Relaxed structures from a DFT study of P substituting for Si at the coincidence interface of B20 CoSi(001) with Ti-terminated TiN(111)

They can include metastable forms and reference structures, such as a clean host or a free molecule. Learned potentials proposed many of the starting structures, and made any amorphous part.

A periodic cell (Co72N45PSi71Ti60), relaxed in r2SCAN with the first 54 atoms held:
249
Lattice="8.7644 0 0 -4.3822 13.1466 0 -0.7296 0.1152 23.0593" pbc="T T T"
N 1.45 0.997 18.618
N 7.294 0.954 18.637
N 2.917 3.534 18.581
N 0.014 3.611 18.566
N 5.823 3.569 18.634
N -1.472 6.168 18.585
N 1.44 6.208 18.599
N 4.365 6.162 18.616
N 4.38 0.949 18.683
N -2.945 8.817 18.679
N -0.006 8.824 18.674
N 2.901 8.774 18.662
N -1.475 11.44 18.699
N -4.361 11.509 18.673
N 1.457 11.472 18.734
Ti 2.895 5.268 19.647
Ti -1.435 2.768 19.661
Ti -1.472 7.897 19.737
Ti 2.973 10.552 19.706
Ti 0.004 0.122 19.779
Ti 2.877 0.099 19.753
Ti 4.371 2.693 19.843
Ti 1.453 2.789 19.82
Ti 5.835 5.296 19.815
Ti -0.015 5.352 19.8
Ti 4.337 7.865 19.83
Ti -2.953 10.542 19.849
Ti 1.444 7.903 19.906
Ti -0.01 10.596 19.942
Ti 1.472 13.241 19.915
Co -0.924 4.048 21.729
Co 3.558 4.154 21.725
Si 2.731 1.835 21.796
Si -1.687 6.347 21.818
Si 2.69 6.474 21.803
Si 6.923 1.785 21.872
Co -0.784 8.612 21.863
Co 3.519 8.699 21.856
Co -0.718 12.825 21.891
Co 3.406 12.785 21.879
Si -1.666 10.73 22
Si 2.469 10.727 22.034
Si 1.313 4.169 22.196
Si -3.056 12.839 22.184
Si 5.69 4.057 22.405
Si -3.041 8.518 22.393
Co 0.435 1.923 22.494
Co 0.453 6.366 22.608
Co 4.849 6.366 22.59
Si 1.326 8.508 22.609
Co 4.795 1.92 22.721
Co -3.926 10.729 22.677
Si 1.307 12.811 22.71
Co 0.402 10.696 22.89
Co -1.028 5.255 0.844
Co 3.337 5.262 0.803
Co 3.314 0.838 0.854
Co 7.766 0.878 0.942
Si -0.126 3.104 0.877
Si 4.193 3.127 0.888
Si -0.154 7.499 0.948
Si 4.252 7.519 0.933
Co -1.058 9.615 0.975
Co 3.355 9.651 1.015
Si 4.258 11.87 1.023
Si -0.191 11.887 1.054
Si 1.215 0.916 1.695
Si 1.219 5.29 1.669
Si 5.592 5.298 1.666
Si 5.578 0.926 1.778
Co 2.086 3.047 1.76
Co 6.486 3.058 1.779
Co -2.296 7.442 1.806
Co 2.098 7.438 1.811
Si -3.173 9.687 1.772
Si 1.21 9.672 1.865
Co -2.303 11.825 1.875
Co 2.097 11.831 1.906
Co -0.102 3.982 3.033
Co 4.273 3.987 3.027
Si 3.388 1.746 3.117
Si 7.79 1.752 3.136
Si -0.977 6.115 3.094
Si 3.411 6.119 3.09
Co -0.117 8.348 3.115
Co 4.279 8.362 3.107
Co -0.114 12.761 3.142
Co 4.286 12.764 3.135
Si -0.988 10.507 3.197
Si 3.416 10.518 3.21
Si 2.032 3.933 3.895
Si 6.417 3.936 3.901
Co 1.167 1.786 3.993
Co 5.539 1.79 3.996
Co 1.16 6.176 3.963
Co 5.54 6.173 3.962
Si -2.343 8.315 3.962
Si 2.042 8.314 3.97
Si -2.356 12.7 3.994
Si 2.032 12.703 4.01
Co -3.216 10.558 4.054
Co 1.157 10.561 4.063
Co -1.031 5.261 5.229
Co 3.352 5.256 5.226
Co 3.35 0.873 5.289
Co 7.745 0.878 5.293
Si -0.16 3.112 5.28
Si 4.221 3.112 5.28
Si -0.154 7.497 5.335
Si 4.238 7.504 5.323
Co -1.031 9.64 5.328
Co 3.354 9.642 5.327
Si -0.158 11.878 5.392
Si 4.233 11.883 5.391
Co 6.478 3.05 6.143
Co 2.085 3.053 6.137
Si 1.211 5.313 6.085
Si 5.608 5.296 6.082
Si 1.206 0.92 6.168
Si 5.605 0.918 6.158
Co -2.294 7.452 6.188
Co 2.079 7.466 6.183
Si -3.159 9.695 6.197
Si 1.217 9.703 6.202
Co -2.296 11.824 6.262
Co 2.097 11.834 6.259
Co -0.104 3.999 7.363
Co 4.29 3.982 7.388
Si 3.404 6.138 7.432
Si 3.396 1.741 7.512
Si -0.977 6.119 7.527
Co -0.098 8.369 7.489
Co 4.295 8.377 7.482
Co -0.074 12.758 7.516
Co 4.281 12.766 7.528
Si 7.81 1.766 7.595
Si -0.971 10.516 7.629
Si 3.42 10.529 7.623
Si 1.987 3.922 8.229
Si 6.465 3.944 8.256
Co 1.133 6.196 8.326
Co 5.555 6.154 8.278
Si 2.044 8.319 8.346
Co 1.158 1.797 8.398
Co 5.589 1.798 8.352
Si -2.312 8.291 8.361
Si -2.364 12.683 8.397
Si 2.087 12.728 8.421
Co -3.225 10.55 8.49
Co 1.176 10.568 8.451
Co 3.325 5.222 9.466
Co 3.348 0.862 9.639
Si 4.218 3.109 9.655
Co -0.969 5.144 9.711
Si 4.262 7.419 9.739
Co 3.392 9.567 9.742
Co -0.98 9.556 9.765
Co 7.784 0.906 9.879
Si -0.107 7.403 9.977
Si -0.135 11.872 9.952
Si 4.25 11.76 10.156
Si 5.39 5.198 10.321
Co 2.149 3.089 10.435
Si 1.276 5.23 10.367
Si 1.283 0.91 10.539
Si 5.48 1.004 10.482
Co 6.342 3.151 10.463
Co -2.314 7.215 10.496
Co 2.161 7.335 10.487
Si 1.253 9.588 10.536
P -0.153 3.18 10.559
Si -3.137 9.445 10.551
Co -2.269 11.762 10.627
Co 2.021 11.899 10.623
Ti 4.387 2.674 12.438
Ti 2.902 5.33 12.423
Ti 4.365 8.02 12.447
Ti 2.902 0.082 12.52
Ti -0.039 5.382 12.523
Ti -1.505 8.054 12.531
Ti -0.011 10.63 12.535
Ti -4.398 13.133 12.529
Ti 1.398 2.676 12.607
Ti 7.299 2.652 12.62
Ti 1.443 8.03 12.618
Ti 2.906 10.577 12.564
Ti 5.893 5.371 12.655
Ti -2.947 10.656 12.706
Ti 1.485 13.162 12.7
N 4.377 4.45 13.627
N -0.02 1.784 13.75
N 2.917 1.826 13.674
N 5.815 1.814 13.74
N -1.448 4.418 13.698
N 1.443 4.481 13.665
N -0.028 7.113 13.685
N 2.913 7.099 13.676
N 5.822 7.149 13.697
N -1.479 9.762 13.738
N -0.02 12.356 13.724
N 4.358 9.715 13.754
N 1.449 9.759 13.775
N 2.927 12.311 13.793
N -2.928 12.39 13.774
Ti 1.453 0.95 14.938
Ti 4.359 0.961 14.941
Ti -0.02 3.603 14.938
Ti 2.928 3.593 14.853
Ti 5.822 3.562 14.894
Ti -1.474 6.215 14.908
Ti 1.456 6.208 14.87
Ti 4.353 6.208 14.871
Ti -2.939 8.838 14.941
Ti -0.026 8.848 14.936
Ti 2.915 8.834 14.938
Ti 7.303 0.938 14.968
Ti -1.447 11.481 14.961
Ti 1.434 11.452 14.965
Ti 4.358 11.48 14.992
N 4.367 2.704 16.15
N 2.914 5.336 16.125
N 5.824 5.339 16.145
N -0.009 5.351 16.149
N 1.465 2.712 16.156
N 7.285 2.704 16.163
N -1.477 7.964 16.182
N 1.443 7.968 16.183
N 4.367 7.957 16.173
N -2.927 10.587 16.22
N -0.014 10.585 16.226
N 2.907 10.576 16.214
N -4.389 13.219 16.204
N -1.459 13.213 16.203
N 1.438 13.21 16.216
Ti 0.007 1.826 17.407
Ti 2.914 1.831 17.418
Ti 5.823 1.816 17.423
Ti 1.443 4.446 17.356
Ti 4.39 4.443 17.398
Ti -1.483 4.47 17.404
Ti -0.004 7.083 17.416
Ti 2.905 7.09 17.416
Ti 5.816 7.078 17.424
Ti -2.933 12.327 17.43
Ti -1.468 9.724 17.483
Ti 1.435 9.718 17.484
Ti 4.373 9.707 17.468
Ti 0.005 12.329 17.508
Ti 2.905 12.355 17.473

A periodic cell (Co72N45PSi71Ti60), relaxed in r2SCAN with the first 54 atoms held:
249
Lattice="8.7644 0 0 -4.3822 13.1466 0 -0.7296 0.1152 23.0593" pbc="T T T"
N 1.45 0.997 18.618
N 7.294 0.954 18.637
N 2.917 3.534 18.581
N 0.014 3.611 18.566
N 5.823 3.569 18.634
N -1.472 6.168 18.585
N 1.44 6.208 18.599
N 4.365 6.162 18.616
N 4.38 0.949 18.683
N -2.945 8.817 18.679
N -0.006 8.824 18.674
N 2.901 8.774 18.662
N -1.475 11.44 18.699
N -4.361 11.509 18.673
N 1.457 11.472 18.734
Ti 2.895 5.268 19.647
Ti -1.435 2.768 19.661
Ti -1.472 7.897 19.737
Ti 2.973 10.552 19.706
Ti 0.004 0.122 19.779
Ti 2.877 0.099 19.753
Ti 4.371 2.693 19.843
Ti 1.453 2.789 19.82
Ti 5.835 5.296 19.815
Ti -0.015 5.352 19.8
Ti 4.337 7.865 19.83
Ti -2.953 10.542 19.849
Ti 1.444 7.903 19.906
Ti -0.01 10.596 19.942
Ti 1.472 13.241 19.915
Co -0.924 4.048 21.729
Co 3.558 4.154 21.725
Si 2.731 1.835 21.796
Si -1.687 6.347 21.818
Si 2.69 6.474 21.803
Si 6.923 1.785 21.872
Co -0.784 8.612 21.863
Co 3.519 8.699 21.856
Co -0.718 12.825 21.891
Co 3.406 12.785 21.879
Si -1.666 10.73 22
Si 2.469 10.727 22.034
Si 1.313 4.169 22.196
Si -3.056 12.839 22.184
Si 5.69 4.057 22.405
Si -3.041 8.518 22.393
Co 0.435 1.923 22.494
Co 0.453 6.366 22.608
Co 4.849 6.366 22.59
Si 1.326 8.508 22.609
Co 4.795 1.92 22.721
Co -3.926 10.729 22.677
Si 1.307 12.811 22.71
Co 0.402 10.696 22.89
Co -1.03 5.253 0.846
Co 3.335 5.261 0.805
Co 3.313 0.84 0.857
Co 7.765 0.88 0.945
Si -0.128 3.104 0.88
Si 4.192 3.126 0.89
Si -0.156 7.499 0.948
Si 4.251 7.519 0.932
Co -1.06 9.616 0.976
Co 3.354 9.652 1.016
Si 4.257 11.872 1.024
Si -0.192 11.888 1.054
Si 1.213 0.919 1.697
Si 1.216 5.289 1.67
Si 5.59 5.296 1.668
Si 5.578 0.928 1.781
Co 2.082 3.048 1.765
Co 6.483 3.058 1.785
Co -2.299 7.441 1.807
Co 2.097 7.439 1.811
Si -3.174 9.689 1.772
Si 1.208 9.673 1.864
Co -2.305 11.829 1.877
Co 2.095 11.834 1.908
Co -0.105 3.982 3.042
Co 4.269 3.985 3.035
Si 3.386 1.747 3.122
Si 7.791 1.755 3.143
Si -0.984 6.113 3.097
Si 3.408 6.119 3.09
Co -0.123 8.349 3.114
Co 4.276 8.363 3.106
Co -0.117 12.764 3.145
Co 4.285 12.769 3.138
Si -0.991 10.508 3.196
Si 3.414 10.521 3.21
Si 2.028 3.937 3.9
Si 6.414 3.936 3.911
Co 1.169 1.8 4.013
Co 5.536 1.793 4.006
Co 1.154 6.179 3.958
Co 5.537 6.17 3.967
Si -2.347 8.316 3.961
Si 2.039 8.318 3.966
Si -2.359 12.705 3.996
Si 2.032 12.706 4.012
Co -3.219 10.562 4.054
Co 1.154 10.562 4.061
Co -1.029 5.257 5.242
Co 3.342 5.254 5.23
Co 3.345 0.875 5.298
Co 7.745 0.882 5.301
Si -0.163 3.116 5.304
Si 4.213 3.11 5.289
Si -0.16 7.502 5.331
Si 4.235 7.51 5.317
Co -1.037 9.643 5.329
Co 3.351 9.646 5.326
Si -0.163 11.876 5.389
Si 4.23 11.885 5.394
Si 1.193 5.331 6.071
Si 5.602 5.292 6.088
Si 1.201 0.922 6.176
Si 5.604 0.913 6.16
Co 2.077 3.07 6.201
Co 6.481 3.053 6.168
Co -2.298 7.451 6.186
Co 2.072 7.472 6.176
Si -3.163 9.698 6.197
Si 1.211 9.701 6.2
Co -2.301 11.83 6.266
Co 2.093 11.831 6.257
Co -0.07 3.995 7.427
Co 4.273 3.973 7.391
Si 3.419 6.165 7.413
Si 3.413 1.711 7.508
Si -0.982 6.126 7.523
Co -0.104 8.366 7.491
Co 4.292 8.378 7.482
Co -0.078 12.742 7.516
Co -4.478 12.771 7.538
Si 7.795 1.753 7.605
Si -0.98 10.51 7.628
Si 3.413 10.526 7.625
P 1.97 3.907 8.243
Si 6.449 3.94 8.279
Co 1.139 6.178 8.313
Co 5.547 6.154 8.28
Si 2.037 8.308 8.347
Co 5.585 1.786 8.355
Co 1.139 1.856 8.434
Si -2.321 8.29 8.363
Co 1.168 10.556 8.45
Si -2.372 12.679 8.408
Si 2.075 12.706 8.42
Co -3.234 10.548 8.49
Co 3.284 5.189 9.415
Co 3.338 0.858 9.632
Si 4.24 3.096 9.662
Co -1.008 5.191 9.677
Si 4.241 7.408 9.741
Co 3.377 9.557 9.744
Co -0.992 9.557 9.766
Co 7.748 0.864 9.86
Si -0.123 7.404 9.958
Si -0.147 11.864 9.953
Si 4.239 11.758 10.156
Si -0.15 3.095 10.289
Si 5.359 5.199 10.322
Co 2.194 3.111 10.434
Si 1.238 5.207 10.374
Si 5.472 0.992 10.488
Co 6.321 3.148 10.483
Co -2.333 7.219 10.497
Co 2.137 7.309 10.483
Si 1.239 9.576 10.536
Si 1.275 0.947 10.555
Si -3.153 9.447 10.55
Co -2.282 11.769 10.628
Co 2.004 11.88 10.627
Ti 4.384 2.678 12.441
Ti 2.909 5.324 12.411
Ti 4.366 8.017 12.448
Ti 2.906 0.08 12.518
Ti -0.043 5.373 12.517
Ti -1.507 8.054 12.527
Ti -0.011 10.626 12.536
Ti -4.394 13.139 12.529
Ti 1.409 2.679 12.598
Ti 7.302 2.654 12.598
Ti 5.89 5.366 12.649
Ti 1.446 8.025 12.617
Ti 2.906 10.574 12.562
Ti -2.947 10.655 12.706
Ti 1.484 13.156 12.701
N 4.378 4.449 13.628
N -0.016 1.781 13.742
N 2.918 1.826 13.671
N 5.826 1.817 13.731
N -1.45 4.414 13.691
N 1.445 4.481 13.66
N -0.027 7.106 13.679
N 2.914 7.095 13.674
N 5.822 7.146 13.695
N -1.479 9.759 13.737
N -0.019 12.353 13.726
N 4.359 9.714 13.755
N 1.45 9.756 13.773
N 2.929 12.309 13.79
N -2.927 12.39 13.772
Ti 1.456 0.952 14.933
Ti 4.362 0.96 14.943
Ti -0.021 3.598 14.928
Ti 2.929 3.592 14.852
Ti 5.825 3.561 14.89
Ti -1.473 6.212 14.903
Ti 1.458 6.204 14.865
Ti 4.354 6.206 14.87
Ti -2.938 8.837 14.94
Ti -0.025 8.847 14.935
Ti 2.916 8.832 14.937
Ti 7.307 0.939 14.96
Ti 1.436 11.45 14.965
Ti -1.446 11.48 14.96
Ti 4.359 11.48 14.992
N 4.369 2.703 16.149
N -0.009 5.348 16.145
N 2.914 5.335 16.124
N 5.825 5.338 16.143
N 1.465 2.712 16.153
N 7.288 2.704 16.159
N -1.476 7.961 16.18
N 1.443 7.966 16.181
N 4.368 7.956 16.172
N -2.926 10.586 16.219
N -0.013 10.584 16.225
N 2.908 10.575 16.213
N -4.388 13.22 16.203
N -1.458 13.213 16.201
N 1.441 13.211 16.214
Ti 0.007 1.825 17.405
Ti 2.915 1.831 17.417
Ti 5.824 1.815 17.422
Ti 1.443 4.445 17.354
Ti 4.391 4.442 17.397
Ti -1.482 4.47 17.403
Ti -0.003 7.082 17.415
Ti 2.905 7.09 17.416
Ti 5.817 7.077 17.423
Ti -2.932 12.326 17.43
Ti -1.467 9.723 17.483
Ti 1.436 9.717 17.483
Ti 4.374 9.707 17.468
Ti 0.005 12.33 17.506
Ti 2.905 12.355 17.472
